Relaxed structures: Si0.375Ge0.625/Si0.0625Ge0.9375 on Si0.0625Ge0.9375(001)

Each layer is strained to the substrate's lattice, and an alloy is one quasirandom cell.

Bulk Si0.375Ge0.625, strained in its (001) plane (20 Ge and 12 Si atoms), relaxed in r2SCAN+rVV10:
32
Lattice="7.9719 0 0 0 7.9719 0 0 0 11.0127" pbc="T T T"
Si 4.012 0.004 0.667
Si 7.947 0.001 0.715
Si 0.003 3.986 0.701
Si 3.982 3.983 0.652
Si 5.968 0.026 2.031
Ge 2.005 4.017 2.037
Ge 5.967 3.959 2.031
Ge 2.005 7.941 2.038
Ge 1.996 1.997 3.419
Si 5.974 1.967 3.39
Si 2.023 5.975 3.44
Ge 5.949 6.006 3.412
Ge 4.021 1.993 4.783
Ge 7.936 1.993 4.785
Ge 0.024 5.978 4.792
Si 3.965 5.978 4.789
Ge 0.004 0.003 6.203
Ge 4.014 4.01 6.181
Ge 7.945 3.982 6.219
Ge 3.981 7.948 6.164
Ge 2.007 0.027 7.606
Ge 2.007 3.959 7.605
Si 5.966 3.994 7.582
Ge 5.965 7.963 7.583
Si 2.024 1.99 8.992
Ge 5.947 2.021 8.964
Ge 2.02 5.982 9.001
Ge 5.95 5.95 8.971
Ge 0.024 1.994 10.352
Si 3.964 1.994 10.35
Si 3.998 5.978 10.373
Ge 7.958 5.979 10.376

A superlattice of the two layers (73 Ge and 23 Si atoms), relaxed in r2SCAN:
96
Lattice="7.9719 0 0 0 7.9719 0 0 0 33.4278" pbc="T T T"
Si 0.007 3.998 0.654
Si 3.982 3.989 0.653
Si 4.011 7.971 0.692
Si 7.949 7.961 0.693
Si 5.979 0.017 2.026
Ge 1.996 4.022 2.017
Ge 5.979 3.968 2.008
Ge 1.996 7.938 2.035
Ge 1.99 2.001 3.404
Si 5.983 1.971 3.37
Si 2.018 5.972 3.433
Ge 5.955 6.002 3.408
Ge 4.023 1.996 4.763
Ge 7.936 1.995 4.779
Ge 0.026 5.975 4.792
Si 3.964 5.976 4.778
Ge 0.006 0.004 6.197
Ge 4.014 4.008 6.173
Ge 7.946 3.981 6.218
Ge 3.981 7.95 6.152
Ge 2.009 0.029 7.604
Ge 2.009 3.958 7.603
Si 5.966 3.992 7.577
Ge 5.965 7.963 7.577
Si 2.026 1.992 8.993
Ge 5.947 2.021 8.961
Ge 5.949 5.949 8.967
Ge 2.021 5.981 9
Si 3.966 1.996 10.349
Ge 0.024 1.996 10.352
Si 3.999 5.976 10.372
Ge 7.957 5.977 10.376
Si 4.014 0.005 11.673
Si 7.946 0.001 11.724
Si 0.002 3.985 11.72
Si 3.985 3.982 11.668
Si 5.967 0.028 13.041
Ge 2.007 7.942 13.039
Ge 2.007 4.016 13.053
Ge 5.966 3.956 13.055
Ge 2 1.988 14.428
Si 5.971 1.958 14.416
Si 2.026 5.983 14.445
Ge 5.946 6.013 14.426
Ge 4.013 1.979 15.813
Ge 7.944 1.979 15.8
Ge 0.027 5.99 15.794
Si 3.961 5.99 15.805
Ge 3.991 4.016 17.183
Ge 7.964 3.988 17.198
Ge 3.957 7.939 17.221
Ge 0.027 7.968 17.237
Ge 1.995 3.986 18.603
Ge 5.975 4 18.616
Si 1.994 7.971 18.619
Ge 5.975 7.957 18.62
Ge 1.997 1.968 20.001
Ge 5.973 1.993 20.018
Ge 1.988 6.003 20.007
Ge 5.981 5.979 20.049
Ge 0.002 1.99 21.428
Ge 3.981 1.99 21.435
Ge 3.976 5.982 21.441
Ge 0.008 5.982 21.455
Ge 0 0.011 22.865
Ge 3.984 0.001 22.857
Ge 0.004 3.976 22.861
Ge 3.98 3.985 22.852
Ge 1.997 0.008 24.278
Ge 5.973 0.007 24.278
Ge 1.997 3.979 24.279
Ge 5.973 3.98 24.278
Ge 2.021 1.994 25.709
Ge 5.95 1.989 25.716
Ge 1.993 5.979 25.683
Ge 5.978 5.983 25.689
Ge 0.005 1.99 27.103
Si 3.98 1.99 27.103
Ge 0.004 5.983 27.104
Ge 3.981 5.983 27.103
Ge 0.028 0.002 28.53
Ge 3.957 0.031 28.507
Ge 0.002 3.985 28.512
Ge 3.982 3.957 28.487
Si 1.997 0.004 29.91
Ge 5.974 0.01 29.91
Ge 1.998 3.982 29.923
Ge 5.973 3.977 29.913
Ge 1.991 1.958 31.311
Ge 5.981 1.991 31.34
Ge 2.002 6.015 31.306
Ge 5.971 5.982 31.309
Ge 3.978 1.982 32.747
Ge 3.992 5.991 32.741
Ge 7.967 5.991 32.726
Ge 0.009 1.983 32.756
